Relaxed structures: Fm-3m K2SiF6(111) on P3221 SiO2(10-10)

2 cells of K2SiF6(111) on 2 of SiO2(10-10), with [10-1] along [0001]; the film is strained by +0.7% and −3.7% in the plane and +1.4% along its normal. The learned potential PET-MAD placed the film on the substrate, for up to three pairs of terminations. DFT then relaxed up to 6 Å on each side of the interface, with the rest of the substrate held and the rest of the film rigid, and the same atoms of each slab alone.

The interface (48 F, 16 K, 60 O and 38 Si atoms), relaxed in r2SCAN+rVV10:
162
Lattice="0 5.3827 0 -9.748 0 0 0 0 53.76" pbc="T T F"
O -5.275 4.505 6.996
O -0.401 4.505 6.996
Si -4.905 3.753 8.247
Si -0.031 3.753 8.247
O -5.613 2.419 8.789
O -0.739 2.419 8.789
O -8.673 4.196 9.343
O -3.799 4.196 9.343
O -7.62 1.178 9.933
O -2.746 1.178 9.933
Si -6.153 1.794 10.179
Si -1.279 1.794 10.179
Si -8.588 5.38 10.455
Si -3.714 5.38 10.455
O -5.193 0.599 10.685
O -0.319 0.599 10.685
O -6.186 2.972 11.281
O -1.312 2.972 11.281
O -8.052 4.76 11.838
O -3.178 4.76 11.838
Si -7.129 3.579 12.441
Si -2.255 3.579 12.441
O -8.072 2.396 13.006
O -3.198 2.396 13.006
O -6.204 4.193 13.606
O -1.33 4.193 13.606
O -5.219 1.19 14.175
O -0.345 1.19 14.175
Si -8.616 1.794 14.4
Si -3.742 1.794 14.4
Si -6.179 0 14.7
Si -1.305 0 14.7
O -7.656 0.604 14.926
O -2.782 0.604 14.926
O -8.641 2.984 15.495
O -3.767 2.984 15.495
O -5.636 4.779 16.093
O -0.762 4.779 16.093
Si -9.575 3.588 16.661
Si -4.701 3.588 16.661
O -5.636 2.398 17.229
O -0.762 2.398 17.229
O -8.641 4.193 17.827
O -3.767 4.193 17.827
O -7.656 1.19 18.395
O -2.782 1.19 18.395
Si -6.179 1.794 18.621
Si -1.305 1.794 18.621
Si -8.616 0 18.921
Si -3.742 0 18.921
O -5.219 0.604 19.147
O -0.345 0.604 19.147
O -6.204 2.984 19.716
O -1.33 2.984 19.716
O -8.073 4.779 20.314
O -3.199 4.779 20.314
Si -7.138 3.588 20.882
Si -2.264 3.588 20.882
O -8.073 2.398 21.45
O -3.199 2.398 21.45
O -6.204 4.193 22.048
O -1.33 4.193 22.048
O -5.219 1.19 22.616
O -0.345 1.19 22.616
Si -8.616 1.794 22.842
Si -3.742 1.794 22.842
Si -1.328 0.016 23.115
Si -6.153 5.35 23.186
O -7.634 0.625 23.407
O -2.791 0.609 23.375
O -3.756 3.061 23.792
O -8.643 2.99 24.017
O -0.737 4.879 24.512
O -5.712 4.598 24.564
Si -4.603 3.5 25.091
Si -9.533 3.77 25.138
O -5.164 2.114 25.747
O -0.687 2.615 25.814
O -3.44 4.261 25.89
O -8.742 4.676 26.335
Si -8.404 0.605 27.193
O -2.08 0.778 27.233
O -6.919 1.02 27.337
Si -1.301 2.184 27.26
Si -3.079 4.83 27.343
Si -5.283 1.617 27.362
O -4.454 0.235 27.772
O -9.528 1.535 27.851
O -2.036 3.535 27.867
O -4.995 2.886 28.191
K -5.296 3.778 30.488
F -7.911 4.934 30.481
K -0.484 1.06 30.645
F -7.891 2.522 30.585
F -0.23 3.731 30.625
F -2.953 5.259 30.627
F -5.062 1.067 30.72
F -2.941 2.263 30.692
Si -8.539 3.752 31.524
Si -3.649 1.06 31.627
F -7.127 3.792 32.468
F -9.188 4.968 32.524
F -2.246 1.034 32.615
F -9.196 2.594 32.589
F -4.304 5.231 32.621
F -4.311 2.238 32.658
K -6.84 1.08 32.799
K -1.998 3.742 32.832
K -3.657 1.066 35.074
K -8.531 3.757 35.074
F -8.258 1.072 35.267
F -6.195 2.249 35.268
F -1.302 2.561 35.271
F -3.384 3.763 35.267
F -1.321 4.94 35.268
F -6.176 5.252 35.271
Si -6.877 1.062 36.254
Si -2.003 3.753 36.254
F -5.495 1.053 37.24
F -7.578 2.254 37.239
F -2.684 2.566 37.241
F -0.621 3.744 37.24
F -2.704 4.945 37.239
F -7.558 5.257 37.241
K -0.347 1.058 37.437
K -5.221 3.75 37.437
K -6.906 1.066 39.7
K -2.032 3.757 39.7
F -1.76 1.072 39.892
F -9.444 2.249 39.894
F -4.552 2.561 39.896
F -6.633 3.763 39.892
F -4.57 4.94 39.894
F -9.426 5.252 39.896
Si -0.378 1.062 40.88
Si -5.252 3.753 40.88
F -8.745 1.053 41.866
F -1.079 2.254 41.865
F -5.933 2.566 41.867
F -3.87 3.744 41.866
F -5.953 4.945 41.865
F -1.059 5.257 41.867
K -3.597 1.058 42.062
K -8.471 3.75 42.062
K -0.387 1.061 44.328
K -5.261 3.752 44.328
F -4.983 1.063 44.587
F -2.908 2.253 44.584
F -7.784 2.562 44.581
F -0.109 3.755 44.587
F -7.782 4.944 44.584
F -2.91 5.253 44.581
Si -3.597 1.061 45.577
Si -8.471 3.752 45.577
F -2.198 1.058 46.533
F -4.288 2.259 46.54
F -9.163 2.551 46.536
F -7.072 3.75 46.533
F -9.162 4.951 46.54
F -4.289 5.242 46.536
K -6.807 1.059 46.693
K -1.933 3.751 46.693

The strained slab of Fm-3m K2SiF6(111) alone (48 F, 16 K and 8 Si atoms), relaxed in r2SCAN+rVV10:
72
Lattice="0 5.3827 0 -9.748 0 0 0 0 30.24" pbc="T T F"
K -4.883 1.087 7.023
K -0.009 3.78 7.022
F -9.494 1.088 7.174
F -7.402 2.29 7.166
F -2.526 2.577 7.166
F -4.62 3.778 7.174
F -2.527 4.982 7.167
F -7.401 5.27 7.166
Si -8.092 1.088 8.125
Si -3.218 3.779 8.124
F -6.703 1.088 9.115
F -8.78 2.281 9.123
F -3.905 2.587 9.122
F -1.83 3.779 9.116
F -3.906 4.97 9.123
F -8.779 5.278 9.122
K -1.552 1.087 9.362
K -6.426 3.779 9.362
K -8.093 1.093 11.627
K -3.219 3.784 11.627
F -2.947 1.099 11.819
F -0.884 2.276 11.821
F -5.739 2.588 11.823
F -7.821 3.791 11.819
F -5.758 4.968 11.821
F -0.865 5.279 11.823
Si -1.565 1.089 12.807
Si -6.439 3.781 12.807
F -0.184 1.08 13.793
F -2.266 2.281 13.792
F -7.12 2.593 13.794
F -5.058 3.771 13.793
F -7.14 4.973 13.792
F -2.246 5.285 13.794
K -4.784 1.086 13.989
K -9.658 3.777 13.989
K -1.595 1.093 16.252
K -6.469 3.784 16.252
F -6.196 1.099 16.445
F -4.133 2.276 16.446
F -8.988 2.588 16.449
F -1.322 3.791 16.445
F -9.007 4.968 16.446
F -4.114 5.279 16.449
Si -4.815 1.089 17.432
Si -9.689 3.781 17.432
F -3.433 1.08 18.418
F -5.515 2.281 18.417
F -0.622 2.593 18.419
F -8.307 3.771 18.418
F -0.641 4.973 18.417
F -5.496 5.285 18.419
K -8.033 1.086 18.615
K -3.159 3.777 18.615
K -4.824 1.088 20.88
K -9.698 3.779 20.88
F -9.42 1.09 21.14
F -7.344 2.28 21.137
F -2.472 2.589 21.133
F -4.546 3.782 21.14
F -2.47 4.971 21.137
F -7.346 5.28 21.133
Si -8.033 1.088 22.13
Si -3.159 3.78 22.13
F -6.635 1.085 23.086
F -8.725 2.287 23.093
F -3.852 2.578 23.088
F -1.76 3.777 23.086
F -3.851 4.978 23.093
F -8.726 5.269 23.088
K -1.496 1.087 23.246
K -6.37 3.778 23.246

The interface (48 F, 16 K, 60 O and 38 Si atoms), relaxed in r2SCAN+rVV10:
162
Lattice="0 5.3827 0 -9.748 0 0 0 0 51.84" pbc="T T F"
O -8.764 3.945 6.764
O -3.89 3.945 6.764
O -6.995 0.761 7.002
O -2.122 0.761 7.002
Si -8.28 5.165 7.553
Si -3.406 5.165 7.553
Si -5.91 1.584 7.771
Si -1.036 1.584 7.771
O -9.342 1.032 7.859
O -4.468 1.032 7.859
O -6.19 2.802 8.715
O -1.316 2.802 8.715
O -7.778 4.863 9.117
O -2.904 4.863 9.117
Si -7.112 3.586 9.812
Si -2.238 3.586 9.812
O -8.122 2.469 10.387
O -3.248 2.469 10.387
O -6.176 4.16 10.999
O -1.302 4.16 10.999
O -5.216 1.18 11.522
O -0.342 1.18 11.522
Si -8.619 1.802 11.767
Si -3.745 1.802 11.767
Si -6.179 0 12.068
Si -1.305 0 12.068
O -7.656 0.604 12.294
O -2.782 0.604 12.294
O -8.641 2.984 12.862
O -3.767 2.984 12.862
O -5.636 4.779 13.46
O -0.762 4.779 13.46
Si -9.575 3.588 14.028
Si -4.701 3.588 14.028
O -5.636 2.398 14.596
O -0.762 2.398 14.596
O -8.641 4.193 15.195
O -3.767 4.193 15.195
O -7.656 1.19 15.763
O -2.782 1.19 15.763
Si -6.179 1.794 15.989
Si -1.305 1.794 15.989
Si -8.616 0 16.289
Si -3.742 0 16.289
O -5.219 0.604 16.515
O -0.345 0.604 16.515
O -6.204 2.984 17.083
O -1.33 2.984 17.083
O -8.073 4.779 17.681
O -3.199 4.779 17.681
Si -7.138 3.588 18.249
Si -2.264 3.588 18.249
O -8.073 2.398 18.817
O -3.199 2.398 18.817
O -6.204 4.193 19.416
O -1.33 4.193 19.416
O -5.219 1.19 19.984
O -0.345 1.19 19.984
Si -8.616 1.794 20.21
Si -3.742 1.794 20.21
Si -6.179 0 20.51
Si -1.305 0 20.51
O -7.656 0.604 20.736
O -2.782 0.604 20.736
O -8.641 2.984 21.304
O -3.767 2.984 21.304
O -5.667 4.765 21.9
O -0.706 4.804 21.905
Si -4.779 3.527 22.428
Si -9.664 3.506 22.453
O -5.745 2.265 22.772
O -1.018 2.381 22.849
O -3.985 4.059 23.718
O -8.827 3.831 23.806
O -3.043 1.066 23.907
O -7.866 1.126 23.996
Si -6.358 1.751 24.16
Si -1.647 1.788 24.215
Si -3.995 0.008 24.681
O -5.523 0.529 24.779
O -0.637 0.654 24.809
O -6.594 3.101 25.072
Si -8.137 3.557 25.244
Si -8.867 0.881 25.259
O -1.757 2.954 25.346
O -8.801 2.303 26.089
O -3.446 4.82 26.1
O -8.36 4.942 26.088
O -4.139 2.163 26.263
Si -3.055 3.246 26.296
F -2.385 3.273 27.858
K -5.241 1.016 28.089
K -9.517 3.757 28.411
F -4.675 3.956 28.817
F -9.508 1.067 29.045
F -7.412 2.263 29.04
F -2.793 5.372 29.023
F -7.427 5.239 29.065
Si -3.247 3.924 29.642
Si -8.113 1.072 30.005
F -3.558 2.345 30.025
F -1.703 3.711 30.255
F -6.725 1.076 31.001
F -8.797 2.276 30.989
F -8.803 5.274 31.014
K -1.493 1.066 31.104
K -6.462 3.759 31.107
F -3.85 4.552 31.055
K -8.091 1.073 33.433
K -3.217 3.765 33.433
F -2.945 1.08 33.625
F -0.881 2.257 33.627
F -5.737 2.569 33.629
F -7.818 3.771 33.625
F -5.755 4.948 33.627
F -0.863 5.26 33.629
Si -1.563 1.07 34.613
Si -6.437 3.761 34.613
F -0.181 1.06 35.599
F -2.264 2.262 35.598
F -7.118 2.574 35.599
F -5.056 3.752 35.599
F -7.138 4.953 35.598
F -2.244 5.265 35.599
K -4.782 1.066 35.795
K -9.656 3.758 35.795
K -1.592 1.073 38.058
K -6.466 3.765 38.058
F -6.194 1.08 38.251
F -4.131 2.257 38.252
F -8.986 2.569 38.255
F -1.32 3.771 38.251
F -9.005 4.948 38.252
F -4.112 5.26 38.255
Si -4.812 1.07 39.238
Si -9.687 3.761 39.238
F -3.431 1.06 40.224
F -5.513 2.262 40.223
F -0.62 2.574 40.225
F -8.305 3.752 40.224
F -0.639 4.953 40.223
F -5.494 5.265 40.225
K -8.031 1.066 40.421
K -3.157 3.758 40.421
K -4.821 1.069 42.686
K -9.695 3.76 42.686
F -9.417 1.071 42.946
F -7.342 2.26 42.943
F -2.47 2.57 42.939
F -4.543 3.762 42.946
F -2.468 4.952 42.943
F -7.344 5.261 42.939
Si -8.031 1.069 43.936
Si -3.157 3.76 43.936
F -6.632 1.066 44.892
F -8.723 2.267 44.899
F -3.85 2.559 44.894
F -1.758 3.757 44.892
F -3.849 4.959 44.899
F -8.724 5.25 44.894
K -1.493 1.067 45.052
K -6.367 3.759 45.052
